Relaxed surfaces of MoTi3Ga2 (P-3m1)

Miller indices refer to the conventional cell with roughly a = 4.5 Å, c = 5.5 Å. A slab's termination, or an adsorbate's site, needn't be the most stable one. Unless it was free, the lattice is the bulk crystal's, which may come from another functional.

A (0001) slab with Ti beyond the crystal's formula (4 Ga, 2 Mo and 7 Ti atoms), relaxed in r2SCAN:
13
Lattice="4.4451 0 0 -2.2226 3.8496 0 0 0 25.5998" pbc="T T F"
Ti 0 0 7.565
Ga 0 2.566 8.294
Ti 2.223 1.283 9.088
Mo 0 0 10.078
Ti 0 2.566 11.063
Ga 2.223 1.283 11.719
Ti 0 0 12.8
Ga 0 2.566 13.881
Ti 2.223 1.283 14.537
Mo 0 0 15.522
Ti 0 2.566 16.512
Ga 2.223 1.283 17.306
Ti 0 0 18.035

A (0001) slab with Ga2Ti3 beyond the crystal's formula (6 Ga, 2 Mo and 9 Ti atoms), relaxed in r2SCAN:
17
Lattice="4.4451 0 0 -2.2226 3.8496 0 0 0 28.9715" pbc="T T F"
Ti 0 2.566 7.591
Ga 2.223 1.283 7.828
Ti 0 0 9.029
Ga 0 2.566 10.224
Ti 2.223 1.283 10.7
Mo 0 0 11.765
Ti 0 2.566 12.822
Ga 2.223 1.283 13.331
Ti 0 0 14.486
Ga 0 2.566 15.641
Ti 2.223 1.283 16.149
Mo 0 0 17.206
Ti 0 2.566 18.272
Ga 2.223 1.283 18.748
Ti 0 0 19.943
Ga 0 2.566 21.144
Ti 2.223 1.283 21.381

A (0001) slab with Ga6Ti4 beyond the crystal's formula (14 Ga, 4 Mo and 16 Ti atoms), relaxed in r2SCAN:
34
Lattice="4.4451 0 0 0 7.6992 0 0 0 28.9715" pbc="T T F"
Ga 0 2.571 7.592
Ti 2.223 6.368 7.632
Ga 2.223 1.256 7.759
Ga 0 5.072 7.797
Ti 2.223 3.789 8.932
Ti 0 0.05 8.971
Ga 2.223 6.411 10.216
Ga 0 2.593 10.252
Ti 2.223 1.277 10.73
Ti 0 5.158 10.7
Mo 2.223 3.852 11.746
Mo 0 0.001 11.756
Ti 0 2.568 12.833
Ti 2.223 6.413 12.804
Ga 0 5.131 13.325
Ga 2.223 1.282 13.355
Ti 0 0 14.486
Ti 2.223 3.85 14.486
Ga 0 2.568 15.646
Ga 2.223 6.417 15.617
Ti 0 5.132 16.138
Ti 2.223 1.286 16.167
Mo 2.223 3.847 17.225
Mo 0 7.698 17.215
Ti 2.223 6.423 18.241
Ti 0 2.541 18.272
Ga 0 5.106 18.719
Ga 2.223 1.288 18.756
Ti 2.223 3.911 20.04
Ti 0 7.649 20.001
Ga 0 2.627 21.175
Ga 2.223 6.443 21.213
Ti 2.223 1.331 21.34
Ga 0 5.128 21.379

A (0001) slab with Ga4Ti beyond the crystal's formula (8 Ga, 2 Mo and 7 Ti atoms), relaxed in r2SCAN:
17
Lattice="4.4451 0 0 -2.2226 3.8496 0 0 0 28.9715" pbc="T T F"
Ga 0 2.566 7.532
Ga 2.223 1.283 7.78
Ti 0 0 8.935
Ga 0 2.566 10.209
Ti 2.223 1.283 10.743
Mo 0 0 11.729
Ti 0 2.566 12.788
Ga 2.223 1.283 13.359
Ti 0 0 14.486
Ga 0 2.566 15.612
Ti 2.223 1.283 16.184
Mo 0 0 17.242
Ti 0 2.566 18.229
Ga 2.223 1.283 18.762
Ti 0 0 20.036
Ga 0 2.566 21.191
Ga 2.223 1.283 21.44

A (0001) slab with Ga6Ti2 beyond the crystal's formula (14 Ga, 4 Mo and 14 Ti atoms), relaxed in r2SCAN:
32
Lattice="4.4451 0 0 0 7.6992 0 0 0 34.2201" pbc="T T F"
Ga 2.223 6.468 10.173
Ga 0 5.033 10.356
Ga 2.223 1.362 10.67
Ti 2.223 3.979 11.55
Ti 0 7.617 11.632
Ga 0 2.557 12.697
Ga 2.223 6.444 12.853
Ti 2.223 1.328 13.385
Ti 0 5.118 13.363
Mo 2.223 3.86 14.371
Mo 0 7.698 14.379
Ti 0 2.567 15.381
Ti 2.223 6.407 15.44
Ga 2.223 1.284 15.987
Ga 0 5.125 15.999
Ti 0 0 17.11
Ti 2.223 3.85 17.11
Ga 0 2.574 18.221
Ga 2.223 6.415 18.233
Ti 2.223 1.293 18.78
Ti 0 5.132 18.839
Mo 0 0.001 19.841
Mo 2.223 3.839 19.849
Ti 2.223 6.371 20.835
Ti 0 2.581 20.857
Ga 2.223 1.255 21.367
Ga 0 5.142 21.523
Ti 0 0.082 22.588
Ti 2.223 3.721 22.67
Ga 2.223 6.338 23.551
Ga 0 2.666 23.864
Ga 2.223 1.231 24.047

A (0001) slab with Ga4MoTi beyond the crystal's formula (10 Ga, 4 Mo and 10 Ti atoms), relaxed in r2SCAN:
24
Lattice="4.4451 0 0 0 7.6992 0 0 0 25.5998" pbc="T T F"
Ga 0 0.049 7.538
Ga 2.223 6.463 8.406
Ga 0 2.546 8.498
Ti 0 5.147 8.954
Ti 2.223 1.323 9.101
Mo 2.223 3.869 10.011
Mo 0 0.012 10.192
Ti 0 2.583 11.122
Ti 2.223 6.407 11.079
Ga 0 5.144 11.619
Ga 2.223 1.268 11.706
Ti 0 0 12.8
Ti 2.223 3.85 12.8
Ga 2.223 6.432 13.894
Ga 0 2.555 13.981
Ti 2.223 1.292 14.521
Ti 0 5.116 14.478
Mo 0 7.687 15.408
Mo 2.223 3.83 15.589
Ti 2.223 6.376 16.499
Ti 0 2.552 16.646
Ga 0 5.153 17.102
Ga 2.223 1.236 17.194
Ga 0 7.65 18.062

A (0001) slab with Ga2MoTi2 beyond the crystal's formula (6 Ga, 3 Mo and 8 Ti atoms), relaxed in r2SCAN:
17
Lattice="4.4451 0 0 -2.2226 3.8496 0 0 0 28.7702" pbc="T T F"
Ga 0 2.566 7.479
Ti 2.223 1.283 7.833
Mo 0 0 8.961
Ti 0 2.566 10.038
Ga 2.223 1.283 10.471
Ti 0 0 11.68
Ga 0 2.566 12.83
Ti 2.223 1.283 13.315
Mo 0 0 14.385
Ti 0 2.566 15.455
Ga 2.223 1.283 15.941
Ti 0 0 17.09
Ga 0 2.566 18.299
Ti 2.223 1.283 18.732
Mo 0 0 19.809
Ti 0 2.566 20.937
Ga 2.223 1.283 21.291

A (0001) slab (8 Ga, 4 Mo and 12 Ti atoms), relaxed in r2SCAN:
24
Lattice="4.4451 0 0 0 7.6992 0 0 0 25.5998" pbc="T T F"
Ti 0 0.046 7.588
Ga 0 2.526 8.448
Ga 2.223 6.448 8.403
Ti 0 5.091 9.025
Ti 2.223 1.357 9.064
Mo 2.223 3.869 10.129
Mo 0 7.69 10.091
Ti 0 2.59 11.098
Ti 2.223 6.371 11.091
Ga 2.223 1.26 11.691
Ga 0 5.139 11.671
Ti 0 0 12.8
Ti 2.223 3.85 12.8
Ga 0 2.56 13.929
Ga 2.223 6.439 13.909
Ti 2.223 1.328 14.509
Ti 0 5.11 14.502
Mo 0 0.009 15.508
Mo 2.223 3.83 15.471
Ti 2.223 6.342 16.536
Ti 0 2.608 16.575
Ga 2.223 1.251 17.197
Ga 0 5.173 17.152
Ti 0 7.653 18.012

A (0001) slab with Ga4Ti7 beyond the crystal's formula (6 Ga, 1 Mo and 10 Ti atoms), relaxed in r2SCAN:
17
Lattice="4.4451 0 0 -2.2226 3.8496 0 0 0 31.0498" pbc="T T F"
Ga 0 2.566 8.723
Ti 2.223 1.283 8.778
Ti 0 0 10.088
Ti 0 2.566 11.345
Ga 2.223 1.283 11.505
Ti 0 0 12.81
Ga 0 2.566 14.04
Ti 2.223 1.283 14.403
Mo 0 0 15.525
Ti 0 2.566 16.647
Ga 2.223 1.283 17.01
Ti 0 0 18.24
Ga 0 2.566 19.545
Ti 2.223 1.283 19.704
Ti 0 0 20.962
Ga 2.223 1.283 22.327
Ti 0 2.566 22.272
